Relaxed structures from a DFT study of MoO2 adsorbed on Mo(110) precovered with 16.9 Si per nm²

They can include metastable forms and reference structures, such as a clean host or a free molecule. Learned potentials proposed many of the starting structures, and made any amorphous part.

A slab (Mo65O2Si19), relaxed in rev-vdW-DF2 with the first 32 atoms held:
86
Lattice="10.9074 0 0 -3.6358 10.2836 0 0 0 25" pbc="T T F"
Mo 0 0 6
Mo 2.727 0 6
Mo 5.454 0 6
Mo 8.181 0 6
Mo -0.909 2.571 6
Mo 1.818 2.571 6
Mo 4.545 2.571 6
Mo 7.272 2.571 6
Mo -1.818 5.142 6
Mo 0.909 5.142 6
Mo 3.636 5.142 6
Mo 6.363 5.142 6
Mo -2.727 7.713 6
Mo 0 7.713 6
Mo 2.727 7.713 6
Mo 5.454 7.713 6
Mo 0.909 1.285 8.226
Mo 3.636 1.285 8.226
Mo 6.363 1.285 8.226
Mo 9.089 1.285 8.226
Mo 0 3.856 8.226
Mo 2.727 3.856 8.226
Mo 5.454 3.856 8.226
Mo 8.181 3.856 8.226
Mo -0.909 6.427 8.226
Mo 1.818 6.427 8.226
Mo 4.545 6.427 8.226
Mo 7.272 6.427 8.226
Mo -1.818 8.998 8.226
Mo 0.909 8.998 8.226
Mo 3.636 8.998 8.226
Mo 6.363 8.998 8.226
Mo 1.822 2.559 10.447
Mo 7.287 2.56 10.442
Mo 0.914 5.14 10.423
Mo 3.654 5.129 10.438
Mo -1.815 5.153 10.421
Mo -0.006 7.717 10.438
Mo 2.73 7.709 10.423
Mo 5.467 7.713 10.447
Mo 1.808 10.277 10.421
Mo -0.001 0.001 10.486
Mo 2.717 0.002 10.509
Mo 8.197 0.003 10.452
Mo 4.545 2.56 10.467
Mo 10.001 2.554 10.452
Mo 6.373 5.145 10.467
Mo 8.176 7.721 10.509
Mo 6.354 1.219 12.621
Mo 0.042 3.868 12.598
Mo 8.241 3.885 12.621
Mo 1.836 6.416 12.637
Mo 3.639 8.955 12.596
Mo 0.92 1.293 12.69
Mo 3.657 1.28 12.722
Mo 5.509 3.817 12.703
Mo 2.736 3.857 12.655
Mo -0.883 6.413 12.655
Mo 4.55 6.419 12.652
Mo 7.287 6.408 12.722
Mo 0.93 8.98 12.655
Mo 6.36 8.984 12.689
Mo 9.075 1.294 12.826
Mo -1.76 8.957 12.77
Si 7.187 2.63 14.569
Si 10.646 0.183 14.695
Si 5.108 0.266 14.735
Si 8.735 5.375 14.734
Si -0.263 7.899 14.745
Si 7.486 0.094 14.762
Si 2.194 0.642 14.831
Si 1.315 3.059 14.754
Si 9.677 3.185 14.761
Si 4.049 3.26 14.781
Si 5.552 5.38 14.779
Si 0.403 5.514 14.803
Si 3.001 5.599 14.793
Si 4.822 8.021 14.752
Si 7.396 7.999 14.831
Si 2.206 8.074 14.806
Si -1.823 8.999 16.229
O 10.23 0.476 16.279
Si 3.842 1.49 16.392
Mo 8.634 1.602 16.366
Si 7.157 6.158 16.388
O 7.874 2.142 17.787

A slab (Mo65O2Si19, net moment 0.4 μB), relaxed in rev-vdW-DF2 with the first 32 atoms held:
86
Lattice="10.9074 0 0 -3.6358 10.2836 0 0 0 25" pbc="T T F"
Mo 0 0 6
Mo 2.727 0 6
Mo 5.454 0 6
Mo 8.181 0 6
Mo -0.909 2.571 6
Mo 1.818 2.571 6
Mo 4.545 2.571 6
Mo 7.272 2.571 6
Mo -1.818 5.142 6
Mo 0.909 5.142 6
Mo 3.636 5.142 6
Mo 6.363 5.142 6
Mo -2.727 7.713 6
Mo 0 7.713 6
Mo 2.727 7.713 6
Mo 5.454 7.713 6
Mo 0.909 1.285 8.226
Mo 3.636 1.285 8.226
Mo 6.363 1.285 8.226
Mo 9.089 1.285 8.226
Mo 0 3.856 8.226
Mo 2.727 3.856 8.226
Mo 5.454 3.856 8.226
Mo 8.181 3.856 8.226
Mo -0.909 6.427 8.226
Mo 1.818 6.427 8.226
Mo 4.545 6.427 8.226
Mo 7.272 6.427 8.226
Mo -1.818 8.998 8.226
Mo 0.909 8.998 8.226
Mo 3.636 8.998 8.226
Mo 6.363 8.998 8.226
Mo 8.191 0.004 10.449
Mo 1.821 2.558 10.444
Mo 7.273 2.57 10.442
Mo 9.998 2.56 10.449
Mo -1.812 5.144 10.435
Mo 0.914 5.142 10.424
Mo 3.652 5.13 10.42
Mo -0.005 7.716 10.444
Mo 2.728 7.707 10.424
Mo 5.467 7.714 10.444
Mo 1.818 10.277 10.435
Mo 4.545 2.548 10.47
Mo 6.384 5.149 10.47
Mo -2.725 7.716 10.505
Mo -3.633 10.282 10.47
Mo -0.912 10.281 10.505
Mo 0.05 3.857 12.612
Mo 2.726 3.863 12.638
Mo 1.833 6.417 12.65
Mo 4.538 6.426 12.638
Mo 3.652 8.95 12.612
Mo 6.367 1.23 12.666
Mo 0.899 1.27 12.676
Mo 3.646 1.276 12.728
Mo 5.458 3.853 12.678
Mo 8.234 3.871 12.665
Mo -0.89 6.404 12.673
Mo 7.284 6.42 12.728
Mo -1.759 8.957 12.748
Mo 0.937 8.988 12.673
Mo 6.374 9.013 12.676
Mo 9.063 1.304 12.754
Si 6.942 2.804 14.521
Si 5.186 0.262 14.746
Si 1.437 2.964 14.709
Si -1.07 3.078 14.745
Si 8.753 5.307 14.745
Si -0.263 7.899 14.746
Si 4.957 7.941 14.708
Si 4.013 10.266 14.745
Si 10.426 0.341 14.782
Si 2.095 0.516 14.809
Si 4.022 3.253 14.761
Si 5.545 5.407 14.761
Si 0.382 5.488 14.827
Si 2.974 5.609 14.814
Si 2.224 8.094 14.827
Si 7.484 8.136 14.809
O 7.208 2.616 16.121
Si 3.792 1.456 16.323
Si 7.162 6.224 16.323
Si -1.771 8.965 16.348
Mo 8.858 1.449 16.38
O 9.415 1.055 17.928

A slab (Mo65O2Si19), relaxed in rev-vdW-DF2 with the first 32 atoms held:
86
Lattice="10.9074 0 0 -3.6358 10.2836 0 0 0 25" pbc="T T F"
Mo 0 0 6
Mo 2.727 0 6
Mo 5.454 0 6
Mo 8.181 0 6
Mo -0.909 2.571 6
Mo 1.818 2.571 6
Mo 4.545 2.571 6
Mo 7.272 2.571 6
Mo -1.818 5.142 6
Mo 0.909 5.142 6
Mo 3.636 5.142 6
Mo 6.363 5.142 6
Mo -2.727 7.713 6
Mo 0 7.713 6
Mo 2.727 7.713 6
Mo 5.454 7.713 6
Mo 0.909 1.285 8.226
Mo 3.636 1.285 8.226
Mo 6.363 1.285 8.226
Mo 9.089 1.285 8.226
Mo 0 3.856 8.226
Mo 2.727 3.856 8.226
Mo 5.454 3.856 8.226
Mo 8.181 3.856 8.226
Mo -0.909 6.427 8.226
Mo 1.818 6.427 8.226
Mo 4.545 6.427 8.226
Mo 7.272 6.427 8.226
Mo -1.818 8.998 8.226
Mo 0.909 8.998 8.226
Mo 3.636 8.998 8.226
Mo 6.363 8.998 8.226
Mo 5.456 0.007 10.438
Mo 8.176 0.005 10.441
Mo 1.827 2.547 10.435
Mo 4.555 2.557 10.447
Mo 10.001 2.559 10.431
Mo -1.817 5.15 10.444
Mo 0.922 5.134 10.41
Mo 3.651 5.129 10.427
Mo 2.724 7.713 10.419
Mo 7.261 2.572 10.451
Mo 6.389 5.16 10.479
Mo -0.008 7.714 10.451
Mo 5.463 7.71 10.459
Mo 8.176 7.714 10.532
Mo -3.623 10.278 10.478
Mo -0.923 10.255 10.481
Mo 3.627 1.246 12.633
Mo 8.276 3.834 12.643
Mo 0.067 3.863 12.601
Mo 1.838 6.38 12.617
Mo 4.521 6.461 12.632
Mo 3.622 8.995 12.646
Mo 6.351 9.013 12.648
Mo 0.895 1.291 12.695
Mo 9.089 1.281 12.676
Mo 2.732 3.839 12.653
Mo 5.462 3.907 12.658
Mo -0.888 6.412 12.671
Mo 0.956 8.954 12.658
Mo 6.379 1.288 12.751
Mo 7.295 6.409 12.832
Mo -1.777 8.975 12.827
Si 4.237 2.824 14.571
Si 6.97 3.049 14.562
Si 5.005 0.135 14.658
Si 7.786 0.128 14.749
Si 9.818 2.842 14.694
Si 8.864 5.197 14.745
Si 2.368 7.854 14.735
Si 10.28 0.387 14.842
Si 1.338 3.135 14.786
Si 2.963 5.404 14.789
Si 0.361 5.536 14.834
Si 5.409 5.467 14.788
Si -0.151 7.915 14.761
Si 4.913 8.044 14.754
Si 7.451 8.211 14.815
Si 2.184 0.749 14.862
Si 7.194 6.217 16.143
O 7.053 2.863 16.205
Si -1.703 9.071 16.171
Mo 6.269 1.087 16.555
Si 3.795 1.658 16.588
O 6.455 0.097 17.911
